Relaxed structures from a DFT study of the reaction Cl* + H* → HCl(g) (recombinative desorption) at the two atoms of one dimer (Si-Cl and Si-H) on otherwise clean Si(001)-2×1, with one Ge atom in the nearest like top site that isn't bonded to the site

They can include metastable forms and reference structures, such as a clean host or a free molecule. Learned potentials proposed many of the starting structures, and made any amorphous part.

A slab (GeH32Si111), relaxed in r2SCAN+rVV10 with the first 64 atoms held:
144
Lattice="15.3748 0 0 0 15.3748 0 0 0 25" pbc="T T F"
H 1.922 0.789 6
H 5.766 0.789 6
H 9.609 0.789 6
H 13.453 0.789 6
H 1.922 3.055 6
H 5.766 3.055 6
H 9.609 3.055 6
H 13.453 3.055 6
H 1.922 4.633 6
H 5.766 4.633 6
H 9.609 4.633 6
H 13.453 4.633 6
H 1.922 6.899 6
H 5.766 6.899 6
H 9.609 6.899 6
H 13.453 6.899 6
H 1.922 8.476 6
H 5.766 8.476 6
H 9.609 8.476 6
H 13.453 8.476 6
H 1.922 10.742 6
H 5.766 10.742 6
H 9.609 10.742 6
H 13.453 10.742 6
H 1.922 12.32 6
H 5.766 12.32 6
H 9.609 12.32 6
H 13.453 12.32 6
H 1.922 14.586 6
H 5.766 14.586 6
H 9.609 14.586 6
H 13.453 14.586 6
Si 1.922 1.922 6.968
Si 5.766 1.922 6.968
Si 9.609 1.922 6.968
Si 13.453 1.922 6.968
Si 1.922 5.766 6.968
Si 5.766 5.766 6.968
Si 9.609 5.766 6.968
Si 13.453 5.766 6.968
Si 1.922 9.609 6.968
Si 5.766 9.609 6.968
Si 9.609 9.609 6.968
Si 13.453 9.609 6.968
Si 1.922 13.453 6.968
Si 5.766 13.453 6.968
Si 9.609 13.453 6.968
Si 13.453 13.453 6.968
Si 0 1.922 8.327
Si 3.844 1.922 8.327
Si 7.687 1.922 8.327
Si 11.531 1.922 8.327
Si 0 5.766 8.327
Si 3.844 5.766 8.327
Si 7.687 5.766 8.327
Si 11.531 5.766 8.327
Si 0 9.609 8.327
Si 3.844 9.609 8.327
Si 7.687 9.609 8.327
Si 11.531 9.609 8.327
Si 0 13.453 8.327
Si 3.844 13.453 8.327
Si 7.687 13.453 8.327
Si 11.531 13.453 8.327
Si 3.908 -0.001 9.68
Si 7.674 0.002 9.689
Si 11.593 0.001 9.685
Si 15.36 0 9.684
Si 3.861 3.844 9.685
Si 7.621 3.844 9.681
Si 11.548 3.843 9.685
Si 15.312 3.844 9.68
Si 3.908 7.688 9.68
Si 7.674 7.686 9.689
Si 11.594 7.686 9.684
Si 15.36 7.688 9.684
Si 3.858 11.531 9.685
Si 7.621 11.531 9.681
Si 11.546 11.531 9.685
Si 15.309 11.531 9.681
Si 1.955 0.001 10.939
Si 1.891 3.845 10.938
Si 9.577 3.842 10.937
Si 1.955 7.69 10.94
Si 1.888 11.533 10.94
Si 9.576 11.53 10.938
Si 9.642 0.008 10.952
Si 9.643 7.677 10.952
Si 5.736 3.844 11.142
Si 13.427 3.844 11.137
Si 5.793 7.689 11.139
Si 13.483 7.689 11.139
Si 5.735 11.531 11.141
Si 13.423 11.531 11.141
Si 5.793 15.373 11.139
Si 13.483 15.373 11.139
Si 1.923 1.924 12.266
Si 9.603 1.935 12.282
Si 9.603 5.75 12.281
Si 1.923 5.767 12.265
Si 1.921 9.611 12.267
Si 9.607 9.608 12.269
Si 1.921 13.454 12.267
Si 9.606 13.451 12.268
Si 5.765 1.918 12.546
Si 13.459 1.921 12.543
Si 5.765 5.769 12.546
Si 13.459 5.766 12.544
Si 5.765 9.61 12.549
Si 13.453 9.609 12.55
Si 5.764 13.452 12.55
Si 13.453 13.453 12.55
Si 3.739 1.813 13.801
Si 11.438 1.828 13.8
Si 0.109 2.028 13.8
Si 7.781 2.026 13.812
Si 0.108 5.656 13.801
Si 7.782 5.661 13.811
Si 3.738 5.873 13.799
Si 11.438 5.863 13.801
Si 3.737 9.503 13.803
Si 11.425 9.504 13.802
Si 0.105 9.716 13.803
Si 7.79 9.72 13.805
Si 0.105 13.343 13.804
Si 7.791 13.342 13.804
Si 3.737 13.56 13.803
Si 11.425 13.561 13.801
Si 8.673 0 14.52
Si 2.855 3.843 14.534
Si 0.991 7.686 14.535
Si 8.672 7.687 14.522
Si 2.849 11.531 14.536
Si 10.538 11.532 14.537
Si 0.991 15.372 14.535
Si 10.566 3.845 14.562
Si 10.896 0.007 15.248
Si 3.215 0 15.261
Si 0.63 3.842 15.261
Si 3.215 7.687 15.26
Si 10.897 7.683 15.251
Si 0.625 11.529 15.265
Si 8.315 11.531 15.265
Ge 8.269 3.844 15.41

A slab (GeH32Si111), relaxed in r2SCAN+rVV10 with the first 64 atoms held:
144
Lattice="15.3748 0 0 0 15.3748 0 0 0 25" pbc="T T F"
H 1.922 0.789 6
H 5.766 0.789 6
H 9.609 0.789 6
H 13.453 0.789 6
H 1.922 3.055 6
H 5.766 3.055 6
H 9.609 3.055 6
H 13.453 3.055 6
H 1.922 4.633 6
H 5.766 4.633 6
H 9.609 4.633 6
H 13.453 4.633 6
H 1.922 6.899 6
H 5.766 6.899 6
H 9.609 6.899 6
H 13.453 6.899 6
H 1.922 8.476 6
H 5.766 8.476 6
H 9.609 8.476 6
H 13.453 8.476 6
H 1.922 10.742 6
H 5.766 10.742 6
H 9.609 10.742 6
H 13.453 10.742 6
H 1.922 12.32 6
H 5.766 12.32 6
H 9.609 12.32 6
H 13.453 12.32 6
H 1.922 14.586 6
H 5.766 14.586 6
H 9.609 14.586 6
H 13.453 14.586 6
Si 1.922 1.922 6.968
Si 5.766 1.922 6.968
Si 9.609 1.922 6.968
Si 13.453 1.922 6.968
Si 1.922 5.766 6.968
Si 5.766 5.766 6.968
Si 9.609 5.766 6.968
Si 13.453 5.766 6.968
Si 1.922 9.609 6.968
Si 5.766 9.609 6.968
Si 9.609 9.609 6.968
Si 13.453 9.609 6.968
Si 1.922 13.453 6.968
Si 5.766 13.453 6.968
Si 9.609 13.453 6.968
Si 13.453 13.453 6.968
Si 0 1.922 8.327
Si 3.844 1.922 8.327
Si 7.687 1.922 8.327
Si 11.531 1.922 8.327
Si 0 5.766 8.327
Si 3.844 5.766 8.327
Si 7.687 5.766 8.327
Si 11.531 5.766 8.327
Si 0 9.609 8.327
Si 3.844 9.609 8.327
Si 7.687 9.609 8.327
Si 11.531 9.609 8.327
Si 0 13.453 8.327
Si 3.844 13.453 8.327
Si 7.687 13.453 8.327
Si 11.531 13.453 8.327
Si 3.858 -0.001 9.684
Si 7.624 0 9.684
Si 11.547 0 9.685
Si 15.31 0 9.681
Si 3.91 3.844 9.682
Si 7.672 3.844 9.686
Si 11.594 3.844 9.683
Si 15.358 3.844 9.685
Si 3.858 7.688 9.684
Si 7.623 7.686 9.683
Si 11.547 7.687 9.686
Si 15.31 7.688 9.681
Si 3.908 11.531 9.68
Si 7.671 11.531 9.685
Si 11.597 11.531 9.681
Si 15.359 11.531 9.685
Si 1.889 0.001 10.941
Si 9.58 0.001 10.944
Si 1.955 3.846 10.939
Si 9.64 3.845 10.943
Si 1.889 7.688 10.94
Si 9.578 7.686 10.943
Si 1.954 11.533 10.939
Si 9.641 11.531 10.937
Si 13.425 -0.001 11.141
Si 5.797 3.843 11.144
Si 13.481 3.844 11.143
Si 5.734 7.689 11.14
Si 13.425 7.688 11.141
Si 5.793 11.531 11.14
Si 13.482 11.531 11.142
Si 5.735 15.372 11.14
Si 1.922 1.925 12.266
Si 9.613 1.924 12.271
Si 1.921 5.767 12.267
Si 9.614 5.765 12.275
Si 1.921 9.612 12.265
Si 9.61 9.61 12.264
Si 1.922 13.454 12.268
Si 9.61 13.451 12.267
Si 5.762 1.917 12.549
Si 13.453 1.92 12.549
Si 5.762 5.769 12.549
Si 13.452 5.767 12.549
Si 5.763 9.611 12.549
Si 13.453 9.608 12.55
Si 5.764 13.451 12.549
Si 13.452 13.451 12.55
Si 0.105 1.813 13.801
Si 7.793 1.784 13.79
Si 3.735 2.028 13.802
Si 11.43 2.033 13.808
Si 3.736 5.657 13.803
Si 11.432 5.652 13.813
Si 0.106 5.87 13.802
Si 7.79 5.907 13.794
Si 0.106 9.501 13.802
Si 7.793 9.508 13.797
Si 3.736 9.717 13.801
Si 11.423 9.713 13.801
Si 3.737 13.344 13.805
Si 11.425 13.343 13.803
Si 0.106 13.559 13.803
Si 7.793 13.552 13.799
Si 10.542 0 14.53
Si 0.991 3.841 14.537
Si 2.853 7.686 14.533
Si 10.537 7.683 14.534
Si 0.992 11.53 14.537
Si 8.682 11.529 14.534
Si 2.851 15.373 14.537
Ge 8.658 3.847 14.618
Si 0.627 -0.001 15.261
Si 3.216 3.842 15.263
Si 10.969 3.842 15.3
Si 0.631 7.686 15.258
Si 8.312 7.703 15.259
Si 3.217 11.529 15.263
Si 10.904 11.527 15.262
Si 8.32 15.361 15.251
